Relaxed structures: amorphous Al0.6B0.4O0.6N0.6 on GaN

The learned potential PET-MAD made the insulator by melting and quenching. DFT then relaxed each cell, the stacks only partly.

A periodic stack with two interfaces, and hydrogen caps where the channel is cut (Al39B26Ga120H18N163O42), relaxed in r2SCAN:
408
Lattice="9.5674 5.5237 0 -9.5674 5.5237 0 0 0 46.7846" pbc="T T T"
Ga -0.005 5.489 0.047
Ga 1.6 2.728 0.077
Ga 6.346 5.546 0.052
Ga 1.547 8.277 0.099
Ga 4.784 8.277 0.137
Ga -0.007 11.038 0.052
N -1.633 4.62 0.596
N 4.766 4.583 0.627
N 7.947 4.594 0.632
N -0.062 7.335 0.626
N -3.192 7.375 0.55
N -0.003 1.818 0.671
N -3.137 1.858 0.663
N -4.804 4.632 0.652
N 1.59 4.581 0.69
N -6.377 7.344 0.662
N 3.144 7.335 0.68
N 1.578 10.122 0.697
Ga -3.184 7.363 2.548
Ga -3.171 1.847 2.604
Ga -0.006 1.839 2.607
Ga -7.968 4.609 2.621
Ga -4.785 4.619 2.583
Ga -1.609 4.605 2.561
Ga 1.597 4.603 2.616
Ga 4.778 4.599 2.59
Ga -6.378 7.359 2.605
Ga -0.015 7.359 2.593
Ga 3.18 7.357 2.615
Ga -1.598 10.123 2.587
N 0 0 3.237
N -4.784 2.762 3.237
N -1.595 2.762 3.237
N 1.595 2.762 3.237
N 4.784 2.762 3.237
N -6.378 5.524 3.237
N -3.189 5.524 3.237
N 0 5.524 3.237
N 3.189 5.524 3.237
N 6.378 5.524 3.237
N -1.595 8.286 3.237
N 1.595 8.286 3.237
Ga 0 0 5.194
Ga -4.784 2.762 5.194
Ga -1.595 2.762 5.194
Ga 1.595 2.762 5.194
Ga 4.784 2.762 5.194
Ga -6.378 5.524 5.194
Ga -3.189 5.524 5.194
Ga 0 5.524 5.194
Ga 3.189 5.524 5.194
Ga 6.378 5.524 5.194
Ga -1.595 8.286 5.194
Ga 1.595 8.286 5.194
N -3.189 1.841 5.835
N 0 1.841 5.835
N 3.189 1.841 5.835
N -7.973 4.603 5.835
N -4.784 4.603 5.835
N -1.595 4.603 5.835
N 1.595 4.603 5.835
N 4.784 4.603 5.835
N 7.973 4.603 5.835
N -3.189 7.365 5.835
N 0 7.365 5.835
N 3.189 7.365 5.835
Ga -3.189 1.841 7.792
Ga 0 1.841 7.792
Ga 3.189 1.841 7.792
Ga -7.973 4.603 7.792
Ga -4.784 4.603 7.792
Ga -1.595 4.603 7.792
Ga 1.595 4.603 7.792
Ga 4.784 4.603 7.792
Ga 7.973 4.603 7.792
Ga -3.189 7.365 7.792
Ga 0 7.365 7.792
Ga 3.189 7.365 7.792
N 0 0 8.432
N -4.784 2.762 8.432
N -1.595 2.762 8.432
N 1.595 2.762 8.432
N 4.784 2.762 8.432
N -6.378 5.524 8.432
N -3.189 5.524 8.432
N 0 5.524 8.432
N 3.189 5.524 8.432
N 6.378 5.524 8.432
N -1.595 8.286 8.432
N 1.595 8.286 8.432
Ga 0 0 10.389
Ga -4.784 2.762 10.389
Ga -1.595 2.762 10.389
Ga 1.595 2.762 10.389
Ga 4.784 2.762 10.389
Ga -6.378 5.524 10.389
Ga -3.189 5.524 10.389
Ga 0 5.524 10.389
Ga 3.189 5.524 10.389
Ga 6.378 5.524 10.389
Ga -1.595 8.286 10.389
Ga 1.595 8.286 10.389
N -3.189 1.841 11.029
N 0 1.841 11.029
N 3.189 1.841 11.029
N -7.973 4.603 11.029
N -4.784 4.603 11.029
N -1.595 4.603 11.029
N 1.595 4.603 11.029
N 4.784 4.603 11.029
N 7.973 4.603 11.029
N -3.189 7.365 11.029
N 0 7.365 11.029
N 3.189 7.365 11.029
H -3.189 1.841 12.049
H 0 1.841 12.049
H 3.189 1.841 12.049
H -7.973 4.603 12.049
H -1.595 4.603 12.049
H 4.784 4.603 12.049
H -3.189 7.365 12.049
H 0 7.365 12.049
H 3.189 7.365 12.049
H -3.189 1.841 16.009
H 0 1.841 16.009
H 3.189 1.841 16.009
H -7.973 4.603 16.009
H -1.595 4.603 16.009
H 4.784 4.603 16.009
H -3.189 7.365 16.009
H 0 7.365 16.009
H 3.189 7.365 16.009
N -3.189 1.841 17.029
N 0 1.841 17.029
N 3.189 1.841 17.029
N -7.973 4.603 17.029
N -4.784 4.603 17.029
N -1.595 4.603 17.029
N 1.595 4.603 17.029
N 4.784 4.603 17.029
N 7.973 4.603 17.029
N -3.189 7.365 17.029
N 0 7.365 17.029
N 3.189 7.365 17.029
Ga 0 0 17.669
Ga -4.784 2.762 17.669
Ga -1.595 2.762 17.669
Ga 1.595 2.762 17.669
Ga 4.784 2.762 17.669
Ga -6.378 5.524 17.669
Ga -3.189 5.524 17.669
Ga 0 5.524 17.669
Ga 3.189 5.524 17.669
Ga 6.378 5.524 17.669
Ga -1.595 8.286 17.669
Ga 1.595 8.286 17.669
N 0 0 19.626
N -4.784 2.762 19.626
N -1.595 2.762 19.626
N 1.595 2.762 19.626
N 4.784 2.762 19.626
N -6.378 5.524 19.626
N -3.189 5.524 19.626
N 0 5.524 19.626
N 3.189 5.524 19.626
N 6.378 5.524 19.626
N -1.595 8.286 19.626
N 1.595 8.286 19.626
Ga -3.189 1.841 20.266
Ga 0 1.841 20.266
Ga 3.189 1.841 20.266
Ga -7.973 4.603 20.266
Ga -4.784 4.603 20.266
Ga -1.595 4.603 20.266
Ga 1.595 4.603 20.266
Ga 4.784 4.603 20.266
Ga 7.973 4.603 20.266
Ga -3.189 7.365 20.266
Ga 0 7.365 20.266
Ga 3.189 7.365 20.266
N -3.189 1.841 22.223
N 0 1.841 22.223
N 3.189 1.841 22.223
N -7.973 4.603 22.223
N -4.784 4.603 22.223
N -1.595 4.603 22.223
N 1.595 4.603 22.223
N 4.784 4.603 22.223
N 7.973 4.603 22.223
N -3.189 7.365 22.223
N 0 7.365 22.223
N 3.189 7.365 22.223
Ga 0 0 22.863
Ga -4.784 2.762 22.863
Ga -1.595 2.762 22.863
Ga 1.595 2.762 22.863
Ga 4.784 2.762 22.863
Ga -6.378 5.524 22.863
Ga -3.189 5.524 22.863
Ga 0 5.524 22.863
Ga 3.189 5.524 22.863
Ga 6.378 5.524 22.863
Ga -1.595 8.286 22.863
Ga 1.595 8.286 22.863
N 0 0 24.82
N -4.784 2.762 24.82
N -1.595 2.762 24.82
N 1.595 2.762 24.82
N 4.784 2.762 24.82
N -6.378 5.524 24.82
N -3.189 5.524 24.82
N 0 5.524 24.82
N 3.189 5.524 24.82
N 6.378 5.524 24.82
N -1.595 8.286 24.82
N 1.595 8.286 24.82
Ga -7.955 4.604 25.426
Ga 1.607 4.601 25.421
Ga 0.005 7.379 25.442
Ga -1.599 10.12 25.424
Ga 3.179 1.848 25.527
Ga 0.006 1.862 25.458
Ga -4.792 4.602 25.471
Ga -1.596 4.603 25.458
Ga 4.793 4.594 25.529
Ga -3.195 7.379 25.496
Ga 3.194 7.358 25.464
Ga 6.372 7.356 25.482
N 1.63 4.629 27.308
N -1.545 10.105 27.328
N -0.002 1.873 27.421
N -7.925 4.623 27.357
N -4.793 4.602 27.416
N -1.58 4.609 27.423
N 6.369 7.342 27.442
N 0.045 7.406 27.382
N 3.214 7.36 27.412
N 3.133 1.858 27.498
N 4.827 4.586 27.512
N -3.175 7.395 27.468
Ga -9.528 5.543 27.828
Ga 0.04 5.539 27.901
Ga -3.192 5.538 28.026
Ga -1.549 8.284 28.05
Ga 1.654 8.327 28.027
Ga -1.603 2.747 28.057
Ga -6.381 5.539 28.111
Ga 3.202 5.51 28.06
Ga 6.461 5.491 28.148
Ga 4.791 8.268 28.072
Ga 1.534 2.857 28.183
Ga -4.806 8.254 28.273
O 0.454 5.957 29.738
O 0.037 10.809 29.74
N 0.924 3.607 29.837
O -1.898 2.708 29.897
N 7.154 5.137 29.863
N -3.349 5.401 29.905
B -1.142 10.049 29.927
B 1.449 4.924 29.954
N 2.851 5.357 29.964
N -1.035 8.558 30.021
N 1.934 8.59 29.984
B -6.255 3.64 30.121
N -6.365 5.144 30.122
N -5.058 7.992 30.121
N 4.577 8.366 30.106
Al -3.249 3.638 30.612
Al 0.518 7.504 30.621
Al -8.155 4.79 30.784
B -2.271 5.661 30.836
Al -4.895 6.273 30.752
Al 3.94 4.031 30.866
Al -0.471 3.159 31.02
Al 3.986 6.674 31.004
B 6.425 4.822 31.079
B -1.909 8.213 31.234
N 5.145 5.34 31.3
N -1.808 6.801 31.557
N -1.789 4.518 31.663
N -2.471 9.296 31.955
O 0.158 2.13 32.211
O 0.916 6.999 32.209
O 2.833 3.932 32.289
O -4.497 5.708 32.349
O 0.628 10.052 32.315
O 3.252 7.384 32.414
B -1.562 5.73 32.59
B 2.015 7.4 32.923
Al -1.333 10.053 33.169
B 3.083 3.393 33.388
O 7.876 6.102 33.635
Al -0.423 1.733 33.817
O -6.628 4.886 33.832
Al -4.863 5.159 33.909
N -1.132 5.823 33.897
Al 1.215 9.768 34.044
O 1.677 7.906 34.189
O -0.524 9.005 34.326
N 3.334 2.652 34.44
O -0.757 3.345 34.49
B -0.438 4.639 34.456
Al -0.073 7.24 34.632
Al -6.961 6.439 34.692
N 0.828 0.63 34.876
O 0.768 5.118 34.983
N 4.922 7.468 35.003
O -3.848 4.238 35.113
N -5.145 6.365 35.42
B 4.187 6.471 35.416
B -5.119 7.786 35.355
B -4.594 3.131 35.653
N 3.51 5.448 35.901
O 5.188 3.053 36.169
Al 1.821 4.87 36.284
N -0.229 7.339 36.47
O 1.893 9.887 36.519
Al -4.339 5.252 36.607
Al -8.928 5.713 36.653
N -5.257 3.622 36.921
Al 4.152 4.165 36.992
O 2.477 3.397 37.07
B -6.646 3.905 37.248
O -0.75 10.421 37.418
B 0.678 7.078 37.505
Al -0.876 8.67 37.5
N 1.388 5.816 37.849
O 0.86 1.277 37.97
O -5.888 6.708 38.343
Al 2.218 2.204 38.371
N -3.806 5.496 38.408
O -0.844 4.878 38.532
O 0.585 8.089 38.515
O 4.194 4.613 38.689
O 2.852 9.336 38.654
B 0.31 5.464 38.85
B -4.63 6.623 38.823
Al -4.847 3.835 38.93
N -1.888 8.915 39.055
N -3.125 3.053 39.237
Al 8.497 5.123 39.202
Al 2.515 5.103 39.337
Al -2.356 4.749 39.355
B -2.925 8.234 39.432
B -2.684 1.873 39.622
N -4.106 7.651 39.719
Al 1.469 9.02 39.711
N 2.393 3.207 39.954
Al 4.263 3.457 40.117
N 7.314 6.211 40.069
N 0.785 5.698 40.17
N 0.452 10.439 40.301
N -5.288 3.954 40.743
N 3.145 6.042 40.874
O -1.917 5.399 41.033
B 1.684 6.515 41.134
O 1.809 7.97 41.05
O 5.153 4.571 41.183
B -8.699 5.683 41.31
Al -0.222 5.114 41.519
B 4.36 5.673 41.523
Al 1.71 2.734 41.621
Al 3.666 7.898 41.701
Al 6.677 5.661 41.756
B -5.13 4.73 41.863
O 0.006 3.437 42.072
N 1.339 0.973 42.268
O -4.619 6.016 42.278
N 5.101 6.595 42.363
O 0.954 6.099 42.462
O 3.021 3.292 42.597
Al -2.824 5.748 42.598
O -2.191 9.721 42.772
O -1.739 1.072 42.875
O -2.68 3.877 42.857
O -2.142 7.312 42.883
O -5.356 3.992 43.044
Al -1.339 2.748 43.097
O 2.902 7.522 43.312
B -1.923 8.492 43.433
Al 1.665 6.446 44.072
Al 1.425 0.889 44.168
Al -3.859 3.845 44.165
Al 7.832 5.314 44.161
Al -5.061 6.41 44.167
Al 4.65 6.524 44.192
Al 3.113 3.642 44.259
Al 3.018 9.04 44.336
N -3.545 5.551 44.733
N 3.203 5.429 44.824
N -6.606 5.506 44.796
N -1.313 8.777 44.77
B 0.099 9.269 44.804
O 4.446 2.567 44.873
N 1.508 2.791 44.886
N -0.996 3.028 44.883
B 0.295 3.659 44.85
O 0.41 5.117 44.948
N 1.269 8.396 44.947
N 0.058 10.788 44.852
O 6.265 5.713 44.964
N 4.678 8.194 45.076
Ga -3.224 5.532 46.618
Ga -1.554 2.772 46.697
Ga -1.62 8.293 46.662
Ga -6.42 5.508 46.752
Ga 3.163 5.502 46.757
Ga -4.807 8.265 46.775

A periodic stack with two interfaces, and hydrogen caps where the channel is cut (Al39B26Ga120H18N163O42), relaxed in r2SCAN:
408
Lattice="9.5674 5.5237 0 -9.5674 5.5237 0 0 0 47.0456" pbc="T T T"
Ga -1.52 2.718 0.013
Ga 1.808 2.749 0.011
Ga 3.125 5.491 0.028
Ga -6.394 5.561 0.023
Ga -9.468 5.506 0.116
Ga 1.576 8.232 0.062
Ga 4.818 8.261 0.319
N -3.183 7.389 0.527
N 0.115 1.861 0.612
N -4.78 4.592 0.599
N 1.537 4.591 0.635
N 3.199 7.337 0.606
N 6.413 7.294 0.579
N -1.663 4.548 0.658
N 4.691 4.663 0.713
N -6.236 7.343 0.71
N -0.03 7.346 0.654
N 1.695 10.045 0.742
N -1.542 10.15 0.674
Ga -3.201 7.38 2.51
Ga 0.026 1.849 2.58
Ga -7.954 4.594 2.637
Ga -4.784 4.634 2.6
Ga -1.605 4.604 2.582
Ga 1.578 4.597 2.581
Ga 4.768 4.591 2.605
Ga 3.172 7.35 2.627
Ga 6.404 7.337 2.603
Ga -6.352 7.369 2.594
Ga -0.019 7.363 2.583
Ga -1.587 10.119 2.592
N 0 0 3.237
N -4.784 2.762 3.237
N -1.595 2.762 3.237
N 1.595 2.762 3.237
N 4.784 2.762 3.237
N -6.378 5.524 3.237
N -3.189 5.524 3.237
N 0 5.524 3.237
N 3.189 5.524 3.237
N 6.378 5.524 3.237
N -1.595 8.286 3.237
N 1.595 8.286 3.237
Ga 0 0 5.194
Ga -4.784 2.762 5.194
Ga -1.595 2.762 5.194
Ga 1.595 2.762 5.194
Ga 4.784 2.762 5.194
Ga -6.378 5.524 5.194
Ga -3.189 5.524 5.194
Ga 0 5.524 5.194
Ga 3.189 5.524 5.194
Ga 6.378 5.524 5.194
Ga -1.595 8.286 5.194
Ga 1.595 8.286 5.194
N -3.189 1.841 5.835
N 0 1.841 5.835
N 3.189 1.841 5.835
N -7.973 4.603 5.835
N -4.784 4.603 5.835
N -1.595 4.603 5.835
N 1.595 4.603 5.835
N 4.784 4.603 5.835
N 7.973 4.603 5.835
N -3.189 7.365 5.835
N 0 7.365 5.835
N 3.189 7.365 5.835
Ga -3.189 1.841 7.792
Ga 0 1.841 7.792
Ga 3.189 1.841 7.792
Ga -7.973 4.603 7.792
Ga -4.784 4.603 7.792
Ga -1.595 4.603 7.792
Ga 1.595 4.603 7.792
Ga 4.784 4.603 7.792
Ga 7.973 4.603 7.792
Ga -3.189 7.365 7.792
Ga 0 7.365 7.792
Ga 3.189 7.365 7.792
N 0 0 8.432
N -4.784 2.762 8.432
N -1.595 2.762 8.432
N 1.595 2.762 8.432
N 4.784 2.762 8.432
N -6.378 5.524 8.432
N -3.189 5.524 8.432
N 0 5.524 8.432
N 3.189 5.524 8.432
N 6.378 5.524 8.432
N -1.595 8.286 8.432
N 1.595 8.286 8.432
Ga 0 0 10.389
Ga -4.784 2.762 10.389
Ga -1.595 2.762 10.389
Ga 1.595 2.762 10.389
Ga 4.784 2.762 10.389
Ga -6.378 5.524 10.389
Ga -3.189 5.524 10.389
Ga 0 5.524 10.389
Ga 3.189 5.524 10.389
Ga 6.378 5.524 10.389
Ga -1.595 8.286 10.389
Ga 1.595 8.286 10.389
N -3.189 1.841 11.029
N 0 1.841 11.029
N 3.189 1.841 11.029
N -7.973 4.603 11.029
N -4.784 4.603 11.029
N -1.595 4.603 11.029
N 1.595 4.603 11.029
N 4.784 4.603 11.029
N 7.973 4.603 11.029
N -3.189 7.365 11.029
N 0 7.365 11.029
N 3.189 7.365 11.029
H -3.189 1.841 12.049
H 0 1.841 12.049
H 3.189 1.841 12.049
H -7.973 4.603 12.049
H -1.595 4.603 12.049
H 4.784 4.603 12.049
H -3.189 7.365 12.049
H 0 7.365 12.049
H 3.189 7.365 12.049
H -3.189 1.841 16.009
H 0 1.841 16.009
H 3.189 1.841 16.009
H -7.973 4.603 16.009
H -1.595 4.603 16.009
H 4.784 4.603 16.009
H -3.189 7.365 16.009
H 0 7.365 16.009
H 3.189 7.365 16.009
N -3.189 1.841 17.029
N 0 1.841 17.029
N 3.189 1.841 17.029
N -7.973 4.603 17.029
N -4.784 4.603 17.029
N -1.595 4.603 17.029
N 1.595 4.603 17.029
N 4.784 4.603 17.029
N 7.973 4.603 17.029
N -3.189 7.365 17.029
N 0 7.365 17.029
N 3.189 7.365 17.029
Ga 0 0 17.669
Ga -4.784 2.762 17.669
Ga -1.595 2.762 17.669
Ga 1.595 2.762 17.669
Ga 4.784 2.762 17.669
Ga -6.378 5.524 17.669
Ga -3.189 5.524 17.669
Ga 0 5.524 17.669
Ga 3.189 5.524 17.669
Ga 6.378 5.524 17.669
Ga -1.595 8.286 17.669
Ga 1.595 8.286 17.669
N 0 0 19.626
N -4.784 2.762 19.626
N -1.595 2.762 19.626
N 1.595 2.762 19.626
N 4.784 2.762 19.626
N -6.378 5.524 19.626
N -3.189 5.524 19.626
N 0 5.524 19.626
N 3.189 5.524 19.626
N 6.378 5.524 19.626
N -1.595 8.286 19.626
N 1.595 8.286 19.626
Ga -3.189 1.841 20.266
Ga 0 1.841 20.266
Ga 3.189 1.841 20.266
Ga -7.973 4.603 20.266
Ga -4.784 4.603 20.266
Ga -1.595 4.603 20.266
Ga 1.595 4.603 20.266
Ga 4.784 4.603 20.266
Ga 7.973 4.603 20.266
Ga -3.189 7.365 20.266
Ga 0 7.365 20.266
Ga 3.189 7.365 20.266
N -3.189 1.841 22.223
N 0 1.841 22.223
N 3.189 1.841 22.223
N -7.973 4.603 22.223
N -4.784 4.603 22.223
N -1.595 4.603 22.223
N 1.595 4.603 22.223
N 4.784 4.603 22.223
N 7.973 4.603 22.223
N -3.189 7.365 22.223
N 0 7.365 22.223
N 3.189 7.365 22.223
Ga 0 0 22.863
Ga -4.784 2.762 22.863
Ga -1.595 2.762 22.863
Ga 1.595 2.762 22.863
Ga 4.784 2.762 22.863
Ga -6.378 5.524 22.863
Ga -3.189 5.524 22.863
Ga 0 5.524 22.863
Ga 3.189 5.524 22.863
Ga 6.378 5.524 22.863
Ga -1.595 8.286 22.863
Ga 1.595 8.286 22.863
N 0 0 24.82
N -4.784 2.762 24.82
N -1.595 2.762 24.82
N 1.595 2.762 24.82
N 4.784 2.762 24.82
N -6.378 5.524 24.82
N -3.189 5.524 24.82
N 0 5.524 24.82
N 3.189 5.524 24.82
N 6.378 5.524 24.82
N -1.595 8.286 24.82
N 1.595 8.286 24.82
Ga -0.01 1.846 25.441
Ga -7.973 4.602 25.422
Ga -1.586 4.593 25.428
Ga 1.599 4.61 25.421
Ga 3.2 1.859 25.488
Ga -4.781 4.613 25.475
Ga 4.789 4.603 25.491
Ga 7.949 4.606 25.486
Ga -3.185 7.374 25.472
Ga -0.012 7.371 25.484
Ga 3.185 7.368 25.455
Ga 6.372 7.357 25.466
N -7.974 4.63 27.339
N -1.562 4.573 27.344
N 1.623 4.651 27.332
N -0.034 1.852 27.375
N 7.893 4.639 27.434
N -3.171 7.386 27.441
N -0.045 7.381 27.444
N 3.168 7.398 27.407
N 6.316 7.379 27.394
N 3.219 1.917 27.481
N 4.774 4.6 27.454
N -4.772 4.682 27.472
Ga 9.524 5.524 27.913
Ga -1.641 2.729 28.025
Ga -4.82 2.81 28.023
Ga 1.558 2.849 28.02
Ga 0.025 5.491 27.984
Ga -6.422 5.597 28.015
Ga -3.096 5.559 28.008
Ga 3.191 5.551 28.009
Ga 1.56 8.331 28.028
Ga -4.702 8.316 28.137
Ga 6.316 5.58 28.246
Ga -1.627 8.343 28.174
N 1.256 2.817 29.839
O 0.086 10.929 29.763
N -2.221 2.845 29.91
O -5.051 3.044 29.922
N 0.202 5.324 29.927
N -2.46 5.471 29.897
O 3.033 5.547 29.922
O -6.801 5.591 29.88
B -2.425 4.132 30.037
N 5.844 5.814 30.047
N 1.545 8.362 29.96
N -1.645 8.501 30.086
O -4.187 8.597 30.09
Al 1.254 1.082 30.438
Al -6.521 3.916 30.532
B -1.109 5.719 30.486
Al 1.637 6.535 30.497
B 0.685 3.844 30.63
Al -0.05 9.33 30.59
Al 4.535 4.729 30.692
Al 5.855 7.493 30.661
B -2.886 8.478 30.801
O -1.112 6.05 31.785
N 0.505 3.814 32.044
N 0.743 1.237 32.155
O 1.335 6.824 32.194
N -6.424 4.064 32.335
O 4.112 4.264 32.28
N -2.907 8.353 32.358
N 0.181 9.737 32.422
N 5.72 7.71 32.517
B 0.752 2.558 32.778
Al 0.294 5.503 32.92
B -8.875 5.567 32.956
Al -2.338 6.547 32.958
Al 1.665 8.452 32.974
Al -4.67 3.764 33.118
Al 4.859 3.053 33.206
B 6.497 6.82 33.154
Al -1.612 9.706 33.248
N -3.482 5.201 33.374
Al -6.543 5.421 33.707
O -5.649 7 33.743
N 7.271 5.932 33.802
O -0.932 6.302 34.137
N 0.935 2.574 34.241
O 1.453 4.987 34.204
N -8.303 5.601 34.306
N 2.3 7.733 34.519
O -1.11 9.056 34.737
N -5.618 4.163 34.774
B -3.303 4.948 34.78
B 1.259 3.788 34.897
B 1.061 1.325 35.029
O 5.138 3.296 34.971
O -2.668 3.742 35.163
B 3.226 8.504 35.179
Al 2.139 6.151 35.376
Al -4.922 7.126 35.407
Al 7.522 6.446 35.641
N -3.808 5.764 35.896
Al -0.827 6.644 35.894
B -1.453 9.173 36.041
B -1.691 3.68 36.158
O 1.436 3.908 36.224
O 3.594 5.415 36.159
O 0.971 1.371 36.434
N -1.145 2.401 36.397
O 0.834 6.435 36.519
O 3.712 8.168 36.505
Al 4.405 3.846 36.563
Al -5.107 4.35 36.576
O 8.02 4.971 36.583
O 6.085 6.481 36.665
N -1.264 4.943 36.824
N -1.71 7.971 36.755
N -5.761 7.659 36.928
B 0.135 2.306 37.049
Al 4.43 6.677 37.072
Al 0.521 4.875 37.398
N -6.45 5.272 37.512
Al -2.878 5.494 37.488
O 5.651 4.1 37.8
O -3.875 4.007 37.881
B -6.049 6.693 37.895
Al 6.921 5.436 38.104
B -7.497 4.857 38.227
Al -2.717 8.319 38.203
O 0.386 3.093 38.251
O 3.935 6.494 38.684
O -3.136 6.683 38.775
O 1.138 5.431 39.03
O 1.084 10.066 38.953
O -1.81 9.551 39.09
Al -3.593 3.008 39.346
N 6.792 6.867 39.284
N -5.849 6.765 39.363
B 1.214 6.737 39.663
O 0.13 7.524 39.66
Al 0.858 3.844 39.846
Al -0.258 9.221 39.826
B 3.689 7.026 39.908
B 2.948 2.031 40.123
Al -4.187 6.107 40.143
O 2.371 7.135 40.29
B 5.989 6.484 40.406
N -3.452 4.421 40.563
N 2.065 2.801 40.729
N 4.84 7.513 40.678
O 6.061 5.392 41.182
N -0.078 4.37 41.362
O -4.275 7.205 41.42
O -0.669 9.848 41.439
Al -1.945 4.324 41.642
Al -4.237 3.25 42.015
Al 7.138 4.451 42.112
Al 1.029 3.014 42.292
B -0.206 5.622 42.266
O 0.811 6.411 42.719
B -4.247 7.748 42.651
Al 0.01 10.914 42.727
N 0.075 1.62 42.839
N -1.568 5.742 42.764
N -2.558 3.039 42.858
O -3.226 8.633 42.886
O -5.249 4.12 43.05
O 1.906 4.006 43.449
O 1.414 10.026 43.422
N -5.156 7.212 43.65
Al -1.575 1.66 43.664
N 7.793 5.223 43.701
Al -4.89 5.411 44.086
Al -1.914 4.232 44.319
Al 1.167 6.165 44.417
Al -1.789 6.673 44.367
B 2.564 4.058 44.611
B -6.135 7.261 44.647
Al 0.309 9.044 44.623
B -2.365 9.669 44.639
B -7.847 5.274 44.671
N -1.432 8.444 44.93
N -3.217 5.455 45.008
N -0.424 5.502 45.135
N -6.522 5.816 45.101
O -1.574 2.672 45.208
O 2.647 5.358 45.173
O 1.412 7.8 45.219
N 2.952 2.911 45.385
N 0.561 10.667 45.431
N 6.066 4.291 45.502
Ga 4.915 3.01 46.748
Ga -3.196 5.526 46.928
Ga 6.347 5.403 46.992
Ga -0.108 5.486 47
Ga -1.584 8.338 46.959
